Relaxed surfaces of Sn2Se3 (Pnma)

Miller indices refer to the conventional cell with roughly a = 9.2 Å, b = 3.9 Å, c = 14.6 Å. A slab's termination, or an adsorbate's site, needn't be the most stable one. Unless it was free, the lattice is the bulk crystal's, which may come from another functional.

A (210) slab (48 Se and 32 Sn atoms), relaxed in r2SCAN+rVV10:
80
Lattice="12.2308 0 0 0 14.6422 0 0 0 25.2372" pbc="T T F"
Se 8.166 8.748 7.13
Se 2.05 13.215 7.13
Se 5.065 10.704 7.297
Se 11.18 11.259 7.297
Sn 2.449 10.076 7.406
Sn 8.564 11.887 7.406
Se 11.702 7.688 7.76
Se 5.587 14.276 7.76
Se 3.31 7.383 8.205
Sn 5.798 8.41 8.207
Sn 11.913 13.553 8.207
Se 9.426 14.58 8.205
Sn 3.165 0.443 8.548
Sn 9.28 6.878 8.548
Se 0.571 1.468 8.697
Se 6.686 5.853 8.697
Sn 6.702 1.789 8.892
Se 4.143 2.861 8.928
Se 10.258 4.46 8.928
Sn 0.586 5.532 8.892
Sn 11.721 9.597 10.072
Se 2.145 10.477 10.103
Se 8.261 11.486 10.103
Sn 5.606 12.366 10.072
Sn 3.104 8.107 10.814
Se 5.735 8.964 10.767
Se 11.851 12.999 10.767
Sn 9.219 13.857 10.814
Se 9.209 7.506 11.064
Se 3.094 14.457 11.064
Se 6.716 0.151 11.22
Se 0.601 7.17 11.22
Sn 0.548 0.858 11.301
Sn 6.663 6.463 11.301
Se 10.209 1.596 11.741
Sn 4.058 2.5 11.716
Sn 10.174 4.821 11.716
Se 4.094 5.725 11.741
Se 1.447 3.127 12.112
Se 7.562 4.194 12.112
Se 11.851 10.448 13.125
Se 5.736 11.516 13.125
Se 3.089 8.917 13.496
Sn 9.24 9.821 13.521
Sn 3.124 12.142 13.521
Se 9.204 13.046 13.496
Sn 0.52 8.179 13.936
Sn 6.635 13.784 13.936
Se 6.582 7.472 14.017
Se 0.467 14.492 14.017
Se 4.089 0.185 14.174
Se 10.204 7.136 14.174
Sn 10.194 0.785 14.424
Sn 4.079 6.536 14.424
Se 7.563 1.643 14.47
Se 1.447 5.678 14.47
Se 11.153 3.156 15.134
Se 5.038 4.165 15.134
Sn 1.577 2.276 15.165
Sn 7.692 5.045 15.165
Sn 6.596 9.11 16.345
Se 9.155 10.183 16.309
Se 3.04 11.781 16.309
Sn 0.481 12.853 16.345
Se 0.497 8.789 16.541
Se 6.612 13.175 16.541
Sn 10.133 7.764 16.689
Sn 4.018 14.199 16.689
Se 9.988 0.062 17.032
Sn 7.5 1.089 17.03
Sn 1.385 6.232 17.03
Se 3.872 7.259 17.032
Se 1.596 0.367 17.477
Se 7.711 6.954 17.477
Sn 10.85 2.755 17.831
Sn 4.734 4.566 17.831
Se 8.233 3.383 17.941
Se 2.118 3.938 17.941
Se 5.133 1.427 18.107
Se 11.248 5.894 18.107

A (001) slab (12 Se and 8 Sn atoms), relaxed in r2SCAN+rVV10:
20
Lattice="3.9288 0 0 0 9.3728 0 0 0 27.909" pbc="T T F"
Se 0.982 7.411 7.128
Sn 2.947 9.156 7.966
Se 2.947 4.427 8.64
Sn 0.982 6.144 9.454
Se 0.982 1.506 10.211
Se 2.947 7.822 10.366
Sn 2.947 3.188 11.041
Se 0.982 4.909 11.872
Sn 0.982 0.248 12.757
Se 2.947 2.056 13.452
Se 2.947 6.742 14.457
Sn 0.982 4.935 15.152
Se 0.982 0.222 16.037
Sn 2.947 7.875 16.868
Se 2.947 3.135 17.543
Se 0.982 6.192 17.698
Sn 0.982 1.457 18.455
Se 2.947 9.113 19.269
Sn 2.947 4.469 19.943
Se 0.982 2.724 20.781

A (101) slab (24 Se and 16 Sn atoms), relaxed in r2SCAN+rVV10:
40
Lattice="3.9288 0 0 0 17.3852 0 0 0 32.3171" pbc="T T F"
Sn 0.982 16.793 7.265
Se 2.947 1.05 8.201
Se 0.982 7.012 9.455
Se 0.982 15.459 9.632
Sn 0.982 4.244 9.847
Sn 2.947 17.114 10.56
Se 2.947 9.916 11.126
Sn 2.947 7.247 11.306
Se 0.982 1.398 11.477
Se 2.947 4.577 11.71
Se 0.982 12.756 12.77
Se 2.947 15.887 12.937
Sn 0.982 10.129 13.026
Se 0.982 7.418 13.222
Sn 0.982 0.163 13.919
Sn 2.947 13.05 14.687
Se 2.947 1.794 14.814
Se 2.947 10.251 14.914
Sn 0.982 4.727 15.031
Se 2.947 6.3 16.158
Se 0.982 16.138 16.159
Sn 2.947 0.326 17.287
Se 0.982 12.187 17.403
Se 0.982 3.26 17.503
Sn 0.982 9.388 17.63
Sn 2.947 4.89 18.398
Se 2.947 15.021 19.095
Sn 2.947 12.309 19.291
Se 0.982 6.551 19.38
Se 2.947 9.682 19.547
Se 0.982 0.477 20.607
Se 2.947 3.655 20.84
Sn 0.982 15.192 21.011
Se 0.982 12.522 21.192
Sn 0.982 5.324 21.757
Sn 2.947 0.81 22.47
Se 2.947 6.979 22.685
Se 2.947 15.426 22.862
Se 0.982 4.003 24.116
Sn 2.947 5.646 25.052

A (103) slab (36 Se and 24 Sn atoms), relaxed in r2SCAN+rVV10:
60
Lattice="3.9288 0 0 0 31.7024 0 0 0 31.3643" pbc="T T F"
Sn 0.982 29.239 7.012
Se 2.947 31.123 7.137
Se 0.982 29.077 9.726
Se 0.982 13.17 9.81
Se 2.947 16.522 9.845
Sn 2.947 30.973 9.822
Se 0.982 1.172 9.953
Se 0.982 19.869 9.974
Sn 2.947 14.275 11.31
Sn 0.982 17.641 11.393
Sn 0.982 10.935 11.495
Sn 0.982 5.371 11.579
Se 2.947 7.32 11.641
Sn 2.947 20.982 11.568
Se 2.947 30.823 12.512
Sn 0.982 1.024 12.652
Se 2.947 2.899 12.767
Se 0.982 15.364 12.895
Se 2.947 12.136 12.959
Se 2.947 18.64 13.003
Se 0.982 27.914 13.93
Se 2.947 24.609 14.091
Se 0.982 5.456 14.331
Sn 2.947 7.341 14.292
Se 0.982 21.368 14.298
Se 0.982 9.247 14.351
Se 0.982 0.821 15.311
Sn 2.947 29.187 15.374
Sn 2.947 2.718 15.625
Sn 0.982 25.803 15.556
Sn 0.982 13.908 15.739
Sn 2.947 22.526 15.808
Sn 0.982 19.142 15.99
Se 2.947 15.805 16.054
Se 2.947 7.38 17.014
Se 2.947 11.17 17.033
Sn 0.982 9.286 17.072
Se 2.947 26.961 17.067
Se 0.982 23.72 17.273
Se 2.947 20.415 17.434
Se 0.982 4.49 18.406
Se 0.982 29.689 18.361
Se 2.947 1.262 18.469
Se 0.982 13.727 18.598
Sn 2.947 15.603 18.712
Se 0.982 17.506 18.852
Se 0.982 9.307 19.724
Sn 2.947 11.256 19.785
Sn 0.982 27.347 19.796
Sn 2.947 5.691 19.869
Sn 2.947 30.688 19.972
Sn 0.982 2.352 20.054
Se 2.947 15.454 21.411
Se 2.947 28.46 21.39
Se 0.982 0.104 21.52
Sn 0.982 17.356 21.543
Se 2.947 3.457 21.554
Se 2.947 19.252 21.639
Se 0.982 17.206 24.227
Sn 2.947 19.09 24.352

A (105) slab (48 Se and 32 Sn atoms), relaxed in r2SCAN+rVV10:
80
Lattice="3.9288 0 0 0 49.0983 0 0 0 30.2788" pbc="T T F"
Se 2.947 47.879 6.884
Sn 0.982 46 7.076
Se 0.982 28.309 8.917
Se 2.947 24.991 9.343
Se 0.982 0.979 9.363
Sn 2.947 48.18 9.555
Se 0.982 46.294 9.779
Se 0.982 21.674 9.864
Se 2.947 7.34 9.96
Sn 0.982 5.416 10.235
Sn 2.947 29.671 10.303
Sn 0.982 26.349 10.687
Sn 2.947 23.017 11.16
Se 0.982 36.991 11.533
Se 2.947 3.16 11.842
Sn 0.982 19.754 11.89
Sn 0.982 1.293 12.046
Se 2.947 27.604 12.111
Se 2.947 33.712 12.192
Se 2.947 48.489 12.232
Se 0.982 9.723 12.313
Se 0.982 24.352 12.543
Sn 2.947 7.824 12.555
Se 2.947 16.23 12.678
Sn 2.947 38.447 12.794
Se 0.982 5.971 12.929
Sn 0.982 14.317 12.913
Se 0.982 30.544 12.928
Se 2.947 21.176 13.139
Sn 0.982 35.13 13.44
Se 0.982 45.816 14.098
Sn 2.947 31.932 14.228
Se 0.982 1.536 14.7
Sn 2.947 3.459 14.684
Se 2.947 12.012 14.673
Se 2.947 36.529 14.743
Se 2.947 42.58 14.803
Sn 0.982 10.129 14.968
Se 0.982 18.574 15.024
Sn 0.982 28.625 14.967
Se 2.947 8.265 15.255
Sn 2.947 16.71 15.311
Sn 2.947 47.313 15.312
Se 0.982 33.358 15.476
Se 0.982 39.408 15.536
Se 0.982 14.827 15.605
Sn 0.982 23.38 15.595
Se 2.947 25.303 15.579
Sn 0.982 44.005 16.051
Se 2.947 30.121 16.18
Sn 2.947 40.807 16.838
Se 0.982 5.663 17.14
Se 2.947 20.868 17.349
Sn 2.947 12.522 17.366
Se 2.947 45.393 17.35
Sn 0.982 37.49 17.485
Se 0.982 10.609 17.6
Se 2.947 2.487 17.735
Sn 0.982 19.015 17.724
Se 2.947 17.116 17.966
Se 0.982 27.449 18.047
Se 0.982 42.225 18.087
Sn 2.947 25.546 18.233
Se 0.982 48.334 18.168
Sn 2.947 7.085 18.389
Se 0.982 23.679 18.436
Se 2.947 38.947 18.745
Sn 0.982 3.822 19.119
Sn 2.947 0.49 19.592
Sn 2.947 21.423 20.043
Sn 0.982 46.266 19.976
Se 0.982 19.499 20.319
Se 2.947 5.165 20.415
Se 2.947 29.644 20.5
Sn 0.982 27.757 20.724
Se 0.982 1.848 20.936
Se 2.947 25.86 20.916
Se 2.947 47.629 21.361
Sn 2.947 29.937 23.203
Se 0.982 28.059 23.395

A (100) slab (24 Se and 16 Sn atoms), relaxed in r2SCAN+rVV10:
40
Lattice="3.9288 0 0 0 14.6422 0 0 0 37.282" pbc="T T F"
Sn 0.982 2.358 7.185
Se 0.982 14.559 8.374
Se 2.947 3.168 8.883
Sn 2.947 0.727 10.091
Se 2.947 13.013 11.329
Se 0.982 1.613 11.768
Sn 0.982 4.888 11.928
Se 0.982 7.444 13.107
Sn 0.982 13.842 13.07
Se 2.947 4.158 13.679
Se 0.982 11.475 14.232
Se 2.947 0.115 14.707
Sn 2.947 6.611 14.77
Sn 2.947 12.229 16.017
Se 2.947 8.951 16.119
Sn 0.982 2.422 16.513
Se 0.982 5.74 16.493
Sn 0.982 8.089 17.834
Se 0.982 14.538 17.79
Se 2.947 3.162 18.305
Se 0.982 10.483 18.977
Sn 2.947 0.768 19.448
Se 2.947 7.217 19.492
Sn 2.947 9.743 20.769
Se 2.947 13.061 20.789
Se 0.982 1.63 21.163
Sn 0.982 4.908 21.265
Sn 0.982 13.932 22.512
Se 0.982 7.436 22.575
Se 2.947 4.154 23.05
Se 0.982 11.48 23.603
Se 2.947 0.123 24.175
Sn 2.947 6.521 24.212
Sn 2.947 12.209 25.354
Se 2.947 8.934 25.514
Se 0.982 5.692 25.953
Sn 0.982 8.048 27.191
Se 0.982 10.489 28.399
Se 2.947 7.237 28.908
Sn 2.947 9.68 30.097

A (111) slab (36 Se and 24 Sn atoms), relaxed in r2SCAN+rVV10:
60
Lattice="10.1629 0 0 1.5188 15.0839 0 0 0 24.3981" pbc="T T F"
Se 4.552 0.523 6.972
Se 10.559 8.77 7.231
Se 2.485 14.656 7.19
Sn 1.836 6.555 7.492
Se 9.824 12.303 7.807
Se 9.653 5.266 7.956
Se 7.002 9.707 7.974
Sn 6.052 2.287 8.185
Sn 8.513 7.634 8.473
Sn 2.604 0.946 8.628
Se 3.626 10.892 8.725
Sn 7.35 12.604 8.78
Sn 10.797 14.393 8.938
Se 6.075 6.382 8.998
Se 3.768 3.239 9.363
Sn 4.936 8.817 9.371
Sn 1.252 10.082 9.685
Se 0.233 1.803 9.903
Se 6.931 0.099 9.961
Se 2.615 7.493 10.049
Sn 10.302 4.789 10.665
Se 4.844 14.822 10.834
Se 9.195 7.612 10.96
Se 1.456 13.244 11.147
Se 8.061 11.571 11.298
Se 7.864 3.992 11.496
Sn 6.895 6.373 11.6
Sn 4.512 2.173 11.842
Se 5.675 8.858 11.903
Sn 1.005 0.479 12.092
Sn 9.158 13.735 12.306
Se 4.488 5.355 12.495
Sn 5.651 12.041 12.557
Sn 3.267 7.841 12.798
Se 2.298 10.222 12.902
Se 2.102 2.642 13.1
Se 8.707 0.97 13.251
Se 0.968 6.602 13.438
Se 6.838 14.475 13.564
Sn 10.024 9.424 13.733
Se 7.548 6.721 14.349
Se 3.232 14.114 14.437
Se 9.93 12.411 14.496
Sn 8.911 4.131 14.713
Sn 5.227 5.396 15.027
Se 6.395 10.974 15.035
Se 4.088 7.832 15.4
Sn 11.048 14.904 15.46
Sn 2.813 1.609 15.618
Se 6.537 3.322 15.673
Sn 7.559 13.267 15.771
Sn 1.65 6.579 15.925
Sn 4.111 11.927 16.213
Se 3.161 4.506 16.424
Se 10.673 8.947 16.442
Se 0.339 1.91 16.591
Sn 8.327 7.658 16.906
Se 9.767 5.444 17.167
Se 9.197 14.641 17.208
Se 5.611 13.69 17.426

A (213) slab (60 Se and 40 Sn atoms), relaxed in r2SCAN+rVV10 with the first 50 atoms held:
100
Lattice="12.2308 0 0 -4.6587 17.204 0 0 0 29.4798" pbc="T T F"
Sn 4.582 10.986 11.645
Sn 4.513 15.882 11.585
Se 7.225 11.792 11.733
Se -1.592 16.434 11.936
Se 3.939 2.969 12.09
Se 1.109 12.654 12.265
Se 1.981 16.393 12.419
Se 10.054 3.832 12.622
Sn 0.466 4.638 12.71
Sn -4.123 16.946 12.77
Sn -1.534 13.094 12.945
Se 6.594 5.327 13.148
Sn 9.175 6.253 13.249
Se -0.525 7.228 13.332
Se 4.569 13.795 13.365
Se 10.186 0.247 13.552
Se 3.049 6.815 13.585
Sn 5.58 7.79 13.668
Se 8.16 8.716 13.769
Sn 4.058 0.948 13.972
Sn 1.989 14.301 14.147
Sn 2.058 9.405 14.207
Se 4.701 10.211 14.295
Se 8.115 14.853 14.498
Se 1.415 1.389 14.652
Se -1.415 11.073 14.827
Se -0.543 14.813 14.981
Se 7.53 2.251 15.184
Sn 10.173 3.057 15.273
Sn 5.583 15.365 15.332
Sn 8.173 11.514 15.508
Se 4.07 3.746 15.711
Sn 6.651 4.672 15.812
Se 9.182 5.647 15.895
Se 2.045 12.215 15.928
Se 0.525 5.234 16.148
Se 3.003 15.871 16.115
Sn 3.056 6.209 16.231
Se 5.636 7.135 16.332
Sn -3.125 16.571 16.534
Sn -0.535 12.72 16.71
Sn -0.466 7.824 16.77
Se 2.176 8.63 16.858
Se 5.591 13.272 17.061
Se 6.463 17.012 17.215
Se 8.292 9.493 17.39
Se -3.067 13.232 17.544
Se 5.006 0.67 17.747
Sn 7.649 1.476 17.835
Sn 3.059 13.784 17.895
Se 6.133 16.478 7.008
Sn 3.624 16.576 7.863
Se 1.949 0.442 8.108
Sn 11.824 0.117 9.144
Se 5.477 1.021 9.265
Se 3.618 14.365 9.626
Se 9.203 0.848 9.971
Se 0.422 5.61 10.114
Sn 3.062 1.228 10.268
Sn 1.012 14.77 10.375
Sn 2.934 6.654 10.572
Se 9.091 6.979 10.579
Se 1.82 9.015 10.598
Se -1.703 10.336 10.693
Se 7.142 15.314 10.845
Sn -0.594 7.991 10.862
Se 5.611 8.432 10.996
Se 0.441 1.863 11.066
Sn 8.146 9.456 11.288
Sn 6.57 2.106 11.376
Se 1.481 2.185 18.046
Sn 5.712 10.382 18.119
Sn 4.063 3.055 18.386
Se -0.415 10.638 18.413
Se 10.235 3.632 18.498
Se 6.61 4.049 18.54
Se 0.435 14.37 18.61
Sn 0.58 4.663 18.809
Se 3.133 5.533 18.911
Sn 9.211 6.108 19.249
Sn -3.041 11.245 19.221
Sn 6.533 15.109 19.234
Se -0.43 7.022 19.422
Se 2.998 11.685 19.641
Se 3.854 15.446 19.78
Se 6.8 11.392 20.264
Sn 0.432 12.407 20.38
Se -2.277 16.166 20.374
Sn 0.278 16.993 20.408
Sn 1.473 1.331 20.524
Se 3.93 2.386 21.014
Sn 10.194 2.778 20.965
Se 11.327 0.433 21.134
Se 7.83 1.707 21.335
Se 0.508 3.762 21.366
Se -1.897 11.977 21.403
Sn 6.712 4.063 21.465
Sn 3.882 13.349 21.652
Se 9.228 5.11 21.833
Se 1.36 13.56 22.44

A (213) slab (84 Se and 56 Sn atoms), relaxed in r2SCAN+rVV10 with the first 50 atoms held:
140
Lattice="12.2308 0 0 -4.6587 17.204 0 0 0 34.6046" pbc="T T F"
Sn 1.989 14.301 14.147
Sn 2.058 9.405 14.207
Se 4.701 10.211 14.295
Se 8.115 14.853 14.498
Se 1.415 1.389 14.652
Se -1.415 11.073 14.827
Se -0.543 14.813 14.981
Se 7.53 2.251 15.184
Sn 10.173 3.057 15.273
Sn 5.583 15.365 15.332
Sn 8.173 11.514 15.508
Se 4.07 3.746 15.711
Sn 6.651 4.672 15.812
Se 9.182 5.647 15.895
Se 2.045 12.215 15.928
Se 0.525 5.234 16.148
Se 3.003 15.871 16.115
Sn 3.056 6.209 16.231
Se 5.636 7.135 16.332
Sn -3.125 16.571 16.534
Sn -0.535 12.72 16.71
Sn -0.466 7.824 16.77
Se 2.176 8.63 16.858
Se 5.591 13.272 17.061
Se 6.463 17.012 17.215
Se 8.292 9.493 17.39
Se -3.067 13.232 17.544
Se 5.006 0.67 17.747
Sn 7.649 1.476 17.835
Sn 3.059 13.784 17.895
Sn 5.649 9.933 18.07
Se 1.546 2.166 18.273
Sn 4.127 3.092 18.374
Se 6.658 4.067 18.457
Se -0.479 10.634 18.49
Se 10.231 3.653 18.71
Se 0.479 14.29 18.677
Sn 0.532 4.628 18.793
Se 3.112 5.554 18.894
Sn 6.582 14.991 19.097
Sn 9.241 6.244 19.332
Sn 9.171 11.14 19.272
Se -0.348 7.05 19.42
Se 3.067 11.692 19.623
Se 3.939 15.431 19.777
Se 5.768 7.912 19.952
Se 6.64 11.651 20.106
Se -2.176 16.294 20.309
Sn 0.466 17.099 20.398
Sn 0.535 12.204 20.457
Se 6.238 16.42 6.965
Sn 3.72 16.663 7.774
Se 2.03 0.36 8.111
Sn 11.884 0.095 9.105
Se 5.544 0.865 9.226
Se 3.591 14.506 9.56
Se 9.326 0.928 9.888
Se 0.485 5.706 10.193
Sn 3.131 1.073 10.291
Sn 0.994 15.049 10.307
Sn 3.011 6.724 10.596
Se 9.212 7.095 10.671
Se 1.906 9.101 10.705
Se 7.165 15.314 10.835
Se -1.585 10.413 10.936
Se 5.777 8.488 11.031
Se 0.521 1.832 11.052
Sn -0.46 8.055 11.099
Sn 6.66 2.052 11.309
Sn 8.266 9.51 11.525
Sn 4.582 15.959 11.515
Sn 4.78 11.077 11.649
Se 7.343 11.872 11.706
Se 4.034 2.899 11.961
Se -1.588 16.348 12.044
Se 1.173 12.807 12.16
Se 2.027 16.531 12.402
Se 10.079 3.842 12.609
Sn 0.495 4.581 12.705
Sn -1.482 12.978 12.842
Sn -4.157 16.953 12.789
Se 6.591 5.355 13.129
Sn 9.168 6.222 13.247
Se 4.559 13.86 13.315
Se 3.092 6.826 13.516
Se -0.503 7.196 13.547
Se 10.177 0.265 13.566
Sn 5.638 7.823 13.652
Sn 4.052 0.992 14.008
Se 8.225 8.68 14.007
Sn 3.133 8.347 20.644
Se 11.267 0.593 20.859
Sn 1.595 1.517 20.889
Se 4.131 2.492 21.017
Se 9.25 9.065 21.069
Se 7.718 2.141 21.286
Se -2.026 12.692 21.253
Sn 10.266 3.072 21.383
Se 0.621 3.964 21.481
Sn 4.069 13.408 21.696
Sn 6.668 9.546 21.805
Sn 6.717 4.754 21.918
Se 9.371 5.488 21.995
Se 0.526 10.062 22.28
Se 1.413 13.766 22.4
Se 4.11 10.199 22.596
Se 3.151 6.477 22.704
Se 7.501 14.72 22.899
Sn -2.086 15.456 23.041
Sn -2.013 10.62 23.075
Se 4.001 16.256 23.16
Sn 0.565 7.336 23.394
Sn 6.591 17.12 23.53
Se 5.18 0.488 23.61
Se 6.687 7.558 23.59
Se 1.571 0.871 23.665
Se 7.6 11.255 23.707
Sn 7.755 1.542 23.922
Se 10.319 2.392 24.059
Sn 4.149 2.959 24.371
Sn 4.059 8.304 24.392
Sn 1.499 11.829 24.41
Se 6.732 3.897 24.55
Se -2.136 8.549 24.863
Se -1.176 12.269 24.95
Se 1.682 8.472 25.484
Sn 7.556 9.354 25.53
Se 4.868 13.022 25.475
Sn 7.424 13.832 25.557
Sn 3.977 15.406 25.639
Sn 0.482 16.843 26.08
Se 6.427 16.438 26.162
Se 1.62 14.517 26.297
Se -1.887 15.745 26.419
Se 7.68 0.649 26.468
Sn 1.639 0.897 26.558
Se 5.223 8.977 26.562
Sn -1.248 10.232 26.866
Se 4.156 1.951 26.955
Se 8.449 10.543 27.586

A (013) slab (48 Se and 32 Sn atoms), relaxed in r2SCAN+rVV10:
80
Lattice="9.3728 0 0 0 18.7967 0 0 0 25.9496" pbc="T T F"
Sn 5.945 9.342 7.042
Sn 8.114 18.74 7.042
Se 3.034 0.319 7.396
Se 1.653 9.717 7.396
Se 1.186 3.443 7.803
Se 3.5 12.841 7.803
Sn 0.114 7.252 8.006
Sn 4.573 16.65 8.006
Se 4.423 7.367 8.131
Se 0.263 16.765 8.131
Sn 3.712 2.676 8.498
Sn 0.975 12.074 8.498
Se 9.141 1.822 8.789
Se 7.525 5.171 8.769
Se 4.919 11.22 8.789
Se 6.534 14.57 8.769
Se 7.683 8.996 9.119
Se 6.376 18.394 9.119
Sn 3.091 9.268 9.54
Sn 1.596 18.666 9.54
Sn 6.186 6.923 10.139
Sn 7.873 16.322 10.139
Se 1.374 7.405 10.519
Se 3.312 16.803 10.519
Sn 9.222 4.508 10.795
Sn 4.837 13.907 10.795
Se 2.8 1.809 10.92
Se 1.887 11.208 10.92
Se 4.424 5.061 11.162
Se 0.263 14.459 11.162
Se 4.82 8.771 11.634
Se 9.239 18.169 11.634
Sn 4.633 0.057 12.027
Se 7.448 2.635 11.979
Sn 0.053 9.455 12.027
Se 6.612 12.033 11.979
Se 7.795 6.457 12.296
Se 6.264 15.855 12.296
Sn 3.253 6.871 12.763
Sn 1.433 16.27 12.763
Sn 6.119 4.535 13.187
Sn 7.94 13.933 13.187
Se 1.578 4.949 13.654
Se 3.109 14.347 13.654
Sn 9.32 1.951 13.922
Sn 4.74 11.349 13.922
Se 1.925 8.771 13.971
Se 2.761 18.169 13.971
Se 4.553 2.635 14.316
Se 0.134 12.033 14.316
Se 4.949 6.345 14.787
Se 9.11 15.744 14.787
Se 7.486 0.198 15.03
Se 6.573 9.597 15.03
Sn 0.151 6.898 15.154
Sn 4.536 16.296 15.154
Se 7.999 4.001 15.431
Se 6.061 13.399 15.431
Sn 3.187 4.483 15.811
Sn 1.499 13.881 15.811
Sn 6.282 2.139 16.41
Sn 7.777 11.537 16.41
Se 1.69 2.41 16.831
Se 2.997 11.809 16.831
Se 4.454 0.186 17.16
Se 1.848 6.235 17.181
Se 0.232 9.584 17.16
Se 2.839 15.633 17.181
Sn 5.661 8.73 17.451
Sn 8.398 18.129 17.451
Se 4.949 4.039 17.819
Se 9.11 13.437 17.819
Sn 9.259 4.154 17.943
Sn 4.8 13.552 17.943
Se 8.187 7.963 18.146
Se 5.872 17.361 18.146
Se 7.72 1.689 18.554
Se 6.339 11.087 18.554
Sn 3.428 2.065 18.908
Sn 1.259 11.463 18.908

A (114) slab (60 Se and 40 Sn atoms), relaxed in r2SCAN+rVV10:
100
Lattice="10.1629 0 0 -4.0878 20.6023 0 0 0 26.6224" pbc="T T F"
Se 2.738 1.111 6.311
Se 3.995 9.358 7.11
Sn 0.079 14.623 7.159
Se 7.897 8.89 7.384
Se 7.154 11.083 7.642
Sn 5.709 7.341 7.745
Se 8.98 0.672 7.782
Sn 1.023 2.012 7.831
Se 3.942 13.069 8.022
Se -0.155 4.208 8.286
Se 0.555 12.194 8.29
Sn -0.731 19.919 8.338
Sn 1.611 8.929 8.393
Sn 4.323 15.706 8.393
Se -2.345 14.597 8.461
Se -3.103 18.312 8.488
Se 1.592 15.938 9.026
Sn 4.874 10.86 9.144
Se 5.67 1.391 9.162
Sn 8.011 2.741 9.302
Se 2.512 6.603 9.646
Sn -1.658 12.297 9.75
Se 1.995 1.034 10.031
Se 6.878 4.875 10.119
Sn 5.814 19.981 10.106
Sn 2.033 13.528 10.241
Se 3.428 18.762 10.178
Se 5.811 8.378 10.311
Sn 4.525 3.587 10.529
Se 2.611 10.318 10.549
Sn -2.243 16.582 10.508
Sn 0.096 6.359 10.933
Se -0.912 9.905 10.912
Se 5.312 15.617 11.048
Se 6.15 12.05 11.211
Sn 6.317 0.198 11.541
Se 8.765 1.521 11.473
Sn 3.52 8.02 11.666
Se -0.593 13.648 11.713
Se -0.049 19.398 11.762
Se 1.012 4.094 12.207
Sn 7.085 9.798 12.43
Se -3.584 18.958 12.377
Sn 4.265 17.661 12.546
Se 1.967 16.211 12.731
Se 5.287 2.27 12.847
Se 4.434 5.797 12.937
Sn 0.322 11.432 12.986
Se 1.247 7.833 13.086
Sn 2.871 1.008 13.202
Sn 6.242 14.286 13.42
Se 7.866 7.461 13.537
Sn 8.791 3.861 13.636
Se 4.679 9.497 13.685
Se 3.826 13.024 13.776
Se 3.058 19.685 13.891
Sn 0.76 18.235 14.076
Sn 2.028 5.496 14.193
Se -1.553 16.938 14.246
Se -2.062 11.2 14.416
Se 9.706 1.646 14.909
Se 5.074 16.498 14.861
Sn 5.593 7.274 14.957
Se 0.348 13.773 15.149
Sn 2.796 15.095 15.081
Se 2.963 3.244 15.412
Se -0.287 20.279 15.574
Se -0.138 5.389 15.71
Sn -1.146 8.935 15.689
Se 6.502 4.975 16.073
Sn 4.588 11.707 16.094
Sn -2.895 19.314 16.114
Se 3.301 6.916 16.311
Sn 7.08 1.766 16.381
Se 1.597 17.134 16.444
Se 2.235 10.419 16.503
Sn -0.789 15.915 16.516
Se 7.118 14.259 16.592
Sn 0.608 2.997 16.873
Se 6.601 8.691 16.976
Sn 1.102 12.553 17.321
Sn 4.239 4.434 17.479
Se 3.443 13.903 17.46
Se 3.433 19.958 17.597
Se -2.035 17.585 18.135
Se 1.295 0.697 18.162
Sn 7.502 6.365 18.229
Sn 0.702 20.19 18.23
Se 8.558 3.1 18.332
Se -0.895 11.086 18.337
Sn 5.756 15.977 18.285
Se 5.171 2.225 18.6
Sn -2.073 13.282 18.791
Se 0.133 14.622 18.84
Sn 3.404 7.953 18.877
Se 1.959 4.211 18.981
Se 1.216 6.404 19.238
Sn 9.034 0.671 19.463
Se 5.118 5.936 19.513
Se 6.374 14.183 20.311
